Relaxed structures: Al0.5625Ga0.4375As0.9375P0.0625/AlAs0.875P0.125 on GaAs(001)

Each layer is strained to the substrate's lattice, and an alloy is one quasirandom cell.

A superlattice of the two layers (Al38As44Ga10P4), relaxed in r2SCAN:
96
Lattice="7.9917 0 0 0 7.9917 0 0 0 33.8135" pbc="T T T"
Ga 4.004 -0.001 0.695
Al 7.98 0.003 0.679
Al 0.002 3.992 0.705
Ga 3.992 3.996 0.716
As 1.992 0.006 2.097
As 5.999 0.003 2.113
As 1.994 3.989 2.137
As 5.997 3.993 2.121
Al 2.001 1.981 3.546
Al 5.992 1.995 3.53
Ga 2 6.008 3.532
Al 5.993 5.996 3.522
As 4.005 6.001 4.946
As 7.983 6.004 4.948
As 4.005 1.989 4.952
As 7.984 1.986 4.952
Al 3.998 3.998 6.349
Al 7.989 3.998 6.346
Ga 4.04 7.988 6.386
Al 7.947 7.989 6.383
As 1.997 0 7.752
P 5.995 -0.001 7.757
As 1.998 3.996 7.752
As 5.993 3.997 7.758
Al 5.995 1.953 9.128
Ga 5.993 6.041 9.133
Ga 2.001 1.995 9.166
Ga 1.999 5.997 9.164
As 4.006 1.989 10.563
As 7.982 1.987 10.563
As 4.002 6.003 10.565
As 7.985 6.005 10.566
Al 0.005 0 11.987
Ga 3.991 0 11.991
Ga 4.004 3.997 11.971
Al 7.982 3.995 11.962
As 1.996 0.004 13.417
As 5.997 0.001 13.399
As 1.994 3.993 13.377
As 5.998 3.995 13.392
Al 2.004 2.014 14.823
Al 5.991 2 14.808
Ga 2 5.979 14.814
Al 5.993 5.993 14.803
As 4.005 2.011 16.234
As 7.985 2.011 16.227
As 4.007 5.982 16.233
As 7.982 5.983 16.23
Al 0 0.002 17.624
Al 3.997 0 17.628
Al 4.038 3.997 17.67
Al 7.95 3.996 17.666
As 1.996 0.002 19.041
As 5.996 0.001 19.041
As 1.996 3.994 19.04
P 5.996 3.995 19.044
Al 5.998 2.039 20.42
Al 1.997 5.992 20.449
Al 5.995 5.953 20.414
Al 1.994 2 20.457
As 4.005 2.004 21.848
As 4.005 5.988 21.845
As 7.983 5.988 21.85
As 7.983 2.004 21.868
Al 0 4.006 23.283
Al 3.996 3.997 23.267
Al 4.002 7.991 23.259
Al 7.985 7.981 23.275
As 2.006 4.006 24.69
As 5.986 4.006 24.689
As 2.006 7.982 24.689
As 5.986 7.982 24.689
Al 2.001 2.004 26.093
Al 5.991 1.998 26.084
Al 2.042 5.987 26.13
Al 5.951 5.994 26.121
As 4.002 2.005 27.503
As 7.985 2.006 27.501
P 4.003 5.986 27.5
As 7.985 5.986 27.498
Al 4.037 4.038 28.891
Al 7.949 3.999 28.929
Al 3.999 7.948 28.858
Al 7.988 7.989 28.896
As 2.008 4.004 30.282
P 5.982 4.005 30.284
As 2.009 7.983 30.288
As 5.982 7.984 30.293
Al 2.007 2.002 31.689
Al 5.983 2.044 31.654
Al 5.993 5.948 31.67
Al 1.996 5.99 31.705
As 4.002 2.008 33.097
As 7.984 2.009 33.079
As 4.003 5.984 33.1
As 7.982 5.983 33.099
